Relaxed crystal structures

SnW2Se6 (R-3m), relaxed in r2SCAN+rVV10:
{"group": "R-3m", "cell": {"a": 3.462, "c": 61.639}, "sites": [["Sn", "3a", 0, 0, 0], ["W", "6c", 0, 0, 0.4478], ["Se", "6c", 0, 0, 0.1927], ["Se", "6c", 0, 0, 0.245], ["Se", "6c", 0, 0, 0.3059]]}

SnW2Se6 (P312), relaxed in r2SCAN+rVV10:
{"group": "P312", "cell": {"a": 6.605, "c": 32.818}, "sites": [["W", "1a", 0, 0, 0], ["W", "3j", 0.5, 0.5, 0], ["Se", "2h", "1/3", "2/3", 0.0507], ["Se", "6l", 0.8333, 0.1667, 0.0507], ["W", "2h", "1/3", "2/3", 0.2], ["W", "6l", 0.8342, 0.1673, 0.2001], ["Se", "2g", 0, 0, 0.1494], ["Se", "6l", 0.4994, 0.4993, 0.1494], ["Se", "2g", 0, 0, 0.251], ["Se", "6l", 0.4986, 0.4985, 0.2507], ["Sn", "2g", 0, 0, 0.4054], ["Sn", "2h", "1/3", "2/3", 0.4049], ["Sn", "2i", "2/3", "1/3", 0.4049], ["Se", "6l", 0.3313, 0.0001, 0.3568], ["Se", "6l", 0.6655, -0.0001, 0.4532]]}

SnW2Se6 (P3), relaxed in r2SCAN+rVV10:
{"group": "P3", "cell": {"a": 6.602, "c": 33.482}, "sites": [["W", "1a", 0, 0, 0], ["W", "3d", 0.4997, 0.5003, 0], ["Se", "1b", "1/3", "2/3", 0.0499], ["Se", "3d", 0.8325, 0.166, 0.0497], ["Se", "1b", "1/3", "2/3", 0.9501], ["Se", "3d", 0.8341, 0.1675, 0.9503], ["Sn", "1a", 0, 0, 0.2011], ["Sn", "1b", "1/3", "2/3", 0.2011], ["Sn", "1c", "2/3", "1/3", 0.2011], ["Se", "3d", 0.3333, -0.0008, 0.1539], ["Se", "3d", 0.6658, -0.0009, 0.2484], ["W", "1a", 0, 0, 0.4023], ["W", "3d", 0.4991, 0.4994, 0.4022], ["Se", "1b", "1/3", "2/3", 0.3523], ["Se", "3d", 0.8347, 0.1681, 0.3526], ["Se", "1b", "1/3", "2/3", 0.4519], ["Se", "3d", 0.8339, 0.1674, 0.4519], ["W", "1b", "1/3", "2/3", 0.5983], ["W", "3d", 0.8343, 0.1673, 0.5983], ["Se", "1a", 0, 0, 0.5486], ["Se", "3d", 0.4994, 0.4993, 0.5486], ["Se", "1a", 0, 0, 0.6482], ["Se", "3d", 0.4986, 0.4985, 0.648], ["Sn", "1a", 0, 0, 0.7997], ["Sn", "1b", "1/3", "2/3", 0.7985], ["Sn", "1c", "2/3", "1/3", 0.7991], ["Se", "3d", 0.331, 0.0014, 0.7519], ["Se", "3d", 0.6629, -0.0023, 0.8464]]}

SnW2Se6 (C2/m), relaxed in r2SCAN+rVV10:
{"group": "C2/m", "cell": {"a": 18.614, "b": 3.45, "c": 6.493, "beta": 89.57}, "sites": [["Sn", "2a", 0, 0, 0], ["W", "4i", 0.3109, 0, -0.0103], ["Se", "4i", 0.5684, 0, 0.2424], ["Se", "4i", 0.2205, 0, 0.2798], ["Se", "4i", 0.8779, 0, 0.221]]}

SnW2Se6 (Pc), relaxed in r2SCAN+rVV10:
{"group": "Pc", "cell": {"a": 11.673, "b": 6.601, "c": 5.74, "beta": 100.9}, "sites": [["W", "2a", 0, 0.1253, 0], ["W", "2a", -0.001, 0.6256, 0.0006], ["Se", "2a", 0.1451, 0.1255, 0.3892], ["Se", "2a", 0.1444, 0.624, 0.3894], ["Se", "2a", 0.855, 0.1236, 0.2762], ["Se", "2a", 0.8541, 0.6246, 0.279], ["Sn", "2a", 0.5745, 0.728, -0.1174], ["Se", "2a", 0.445, 0.1173, -0.0223], ["Se", "2a", 0.4304, 0.3788, 0.6882]]}

WSe2 (Pmn21), no spin, relaxed in r2SCAN+rVV10:
{"group": "Pmn2_1", "cell": {"a": 3.301, "b": 5.908, "c": 13.118}, "sites": [["W", "2a", 0, 0.6002, 0.5], ["W", "2a", 0, 0.0219, 0.0133], ["Se", "2a", 0, 0.8725, 0.6496], ["Se", "2a", 0, 0.6328, 0.1122], ["Se", "2a", 0, 0.2955, 0.8637], ["Se", "2a", 0, 0.2114, 0.4011]]}

SnW2Se6 (P-1), relaxed in r2SCAN+rVV10:
{"group": "P-1", "cell": {"a": 5.706, "b": 6.616, "c": 24.595, "alpha": 87.47, "beta": 85.5, "gamma": 90}, "sites": [["Sn", "2i", 0.2124, 0.4395, 0.1053], ["Sn", "2i", 0.2164, 0.9395, 0.1053], ["W", "2i", 0.0373, 0.853, 0.6342], ["W", "2i", 0.0381, 0.353, 0.6343], ["W", "2i", 0.4617, 0.3969, 0.3657], ["W", "2i", 0.4617, 0.8971, 0.3657], ["Se", "2i", 0.01, 0.8029, 0.9505], ["Se", "2i", 0.0366, 0.3187, 0.8368], ["Se", "2i", 0.1054, 0.3861, 0.4338], ["Se", "2i", 0.1054, 0.8856, 0.4338], ["Se", "2i", 0.1512, 0.4083, 0.2977], ["Se", "2i", 0.1512, 0.9081, 0.2977], ["Se", "2i", 0.3473, 0.8419, 0.7021], ["Se", "2i", 0.3497, 0.3418, 0.7022], ["Se", "2i", 0.3945, 0.8641, 0.5663], ["Se", "2i", 0.3948, 0.3641, 0.5663], ["Se", "2i", 0.4266, 0.1813, 0.1631], ["Se", "2i", 0.4765, 0.6971, 0.0495]]}
